Relaxed structures: P42/mnm RuO2(100) on P-6m2 ZrTe(10-11)

4 cells of RuO2(100) on 3 of ZrTe(10-11), with [01-1] along [2-1-1-3]; the film is strained by +4.4% and −0.7% in the plane and −2.6% along its normal. The learned potential PET-MAD placed the film on the substrate, for up to three pairs of terminations. DFT then relaxed up to 6 Å on each side of the interface, with the rest of the substrate held and the rest of the film rigid, and the same atoms of each slab alone.

The interface (48 O, 24 Ru, 15 Te and 15 Zr atoms), relaxed in r2SCAN+rVV10:
102
Lattice="1.8927 5.0745 0 -9.4635 5.0745 0 0 0 40.32" pbc="T T F"
Te -5.681 3.917 7.452
Te -1.895 3.917 7.452
Te -7.573 8.992 7.452
Zr 0 1.85 8.202
Zr -5.678 6.924 8.202
Zr -1.893 6.924 8.202
Te -7.57 5.954 10.126
Te -3.785 5.954 10.126
Te 0.001 5.954 10.126
Zr -5.677 3.757 10.438
Zr -1.892 3.757 10.438
Zr -7.57 8.832 10.438
Te -3.785 3.023 12.6
Te 0 3.023 12.6
Te -5.678 8.098 12.6
Zr -7.571 5.913 13.017
Zr -3.785 5.913 13.017
Zr 0 5.913 13.017
Te -0.007 0.106 15.133
Te -5.663 5.213 15.144
Te -1.898 5.188 15.162
Zr 0.024 2.946 15.463
Zr -3.799 2.972 15.517
Zr -5.681 8.072 15.512
Te -1.814 2.432 17.597
Te -7.569 7.477 17.645
Te -3.871 7.647 17.734
Zr -3.696 4.588 18.918
Zr 0.073 4.61 18.982
O 0.019 0.19 19.079
O -1.877 5.39 19.11
Zr -7.533 5.077 19.551
O -5.441 5.354 19.581
O -3.538 3.015 20.049
Ru -5.389 3.589 20.794
Ru -1.72 6.295 20.94
O -7.235 4.137 21.396
Ru -0.15 4.144 21.408
O -1.948 4.516 21.712
O -3.516 6.969 21.74
O 0.221 2.32 21.887
O 1.591 4.731 21.95
Ru -8.012 5.941 21.902
O -4.564 4.502 22.274
O -6.45 7.005 22.279
O -2.678 2.026 22.392
Ru -4.744 6.284 23.088
Ru -6.536 8.822 23.107
Ru -1.045 1.309 23.177
Ru -2.963 3.774 23.21
O -3.137 5.546 24.025
O -4.935 8.054 23.979
O -1.293 3.027 24.071
O -8.794 5.577 24.059
O -5.947 5.571 24.442
O -7.8 8.139 24.412
O -4.102 3 24.505
O -0.301 5.534 24.462
Ru -5.706 3.799 25.341
Ru -0.007 3.801 25.333
Ru -7.573 6.348 25.338
Ru -1.926 6.323 25.347
O 0.226 2.038 26.2
O -7.345 4.576 26.2
O -1.666 4.576 26.2
O -3.559 7.113 26.2
O -2.609 2.036 26.637
O -4.502 4.573 26.637
O 1.177 4.573 26.637
O -6.394 7.11 26.637
Ru -0.973 1.265 27.509
Ru -2.865 3.803 27.509
Ru -4.758 6.34 27.509
Ru -6.651 8.877 27.509
O -1.225 3.024 28.373
O -8.795 5.561 28.373
O -3.117 5.561 28.373
O -5.01 8.099 28.373
O -4.064 3.026 28.828
O -5.957 5.563 28.828
O -0.279 5.563 28.828
O -7.85 8.1 28.828
Ru -5.709 3.797 29.692
Ru -0.031 3.797 29.692
Ru -7.601 6.335 29.692
Ru -1.923 6.335 29.692
O 0.227 2.04 30.567
O -7.344 4.578 30.567
O -1.666 4.578 30.567
O -3.559 7.115 30.567
O -2.653 2.02 31.04
O -4.546 4.557 31.04
O 1.132 4.557 31.04
O -6.439 7.094 31.04
Ru -0.904 1.307 31.879
Ru -2.797 3.844 31.879
Ru -4.69 6.381 31.879
Ru -6.582 8.919 31.879
O -1.402 2.907 32.794
O -8.973 5.444 32.794
O -3.295 5.444 32.794
O -5.187 7.982 32.794

The strained slab of P42/mnm RuO2(100) alone (48 O and 24 Ru atoms), relaxed in r2SCAN+rVV10:
72
Lattice="1.8927 5.0745 0 -9.4635 5.0745 0 0 0 25.92" pbc="T T F"
O -4.195 2.927 6.592
O -6.087 5.465 6.591
O -0.409 5.464 6.592
O -7.979 8.002 6.591
Ru -5.581 3.876 7.518
Ru 0.098 3.876 7.518
Ru -7.473 6.413 7.518
Ru -1.795 6.413 7.518
O -1.66 4.59 8.35
O 0.232 2.053 8.351
O -7.339 4.59 8.351
O -3.553 7.128 8.35
O -2.552 2.066 8.834
O -4.445 4.604 8.834
O 1.234 4.604 8.834
O -6.337 7.141 8.834
Ru -0.92 1.291 9.697
Ru -2.812 3.828 9.696
Ru -4.705 6.365 9.697
Ru -6.598 8.903 9.697
O -1.16 3.058 10.562
O -8.731 5.595 10.562
O -3.053 5.595 10.562
O -4.946 8.132 10.562
O -3.997 3.057 11.011
O -5.89 5.594 11.011
O -0.212 5.593 11.011
O -7.783 8.13 11.011
Ru -5.636 3.833 11.879
Ru 0.042 3.833 11.879
Ru -7.529 6.371 11.879
Ru -1.85 6.371 11.879
O 0.287 2.071 12.74
O -7.283 4.609 12.74
O -1.605 4.609 12.74
O -3.498 7.146 12.74
O -2.548 2.068 13.176
O -4.441 4.606 13.176
O 1.238 4.606 13.176
O -6.333 7.143 13.176
Ru -0.912 1.298 14.048
Ru -2.804 3.835 14.048
Ru -4.697 6.373 14.048
Ru -6.59 8.91 14.048
O -1.163 3.057 14.913
O -8.734 5.594 14.913
O -3.056 5.594 14.913
O -4.949 8.131 14.913
O -4.003 3.058 15.367
O -5.896 5.596 15.367
O -0.218 5.596 15.367
O -7.789 8.133 15.367
Ru -5.648 3.83 16.231
Ru 0.031 3.83 16.231
Ru -7.54 6.368 16.231
Ru -1.862 6.368 16.231
O 0.288 2.073 17.107
O -7.283 4.61 17.107
O -1.605 4.61 17.107
O -3.498 7.148 17.107
O -2.592 2.053 17.579
O -4.485 4.59 17.579
O 1.193 4.59 17.579
O -6.378 7.127 17.579
Ru -0.843 1.34 18.419
Ru -2.736 3.877 18.419
Ru -4.629 6.414 18.419
Ru -6.521 8.951 18.419
O -1.341 2.94 19.334
O -8.912 5.477 19.334
O -3.234 5.477 19.334
O -5.126 8.015 19.334
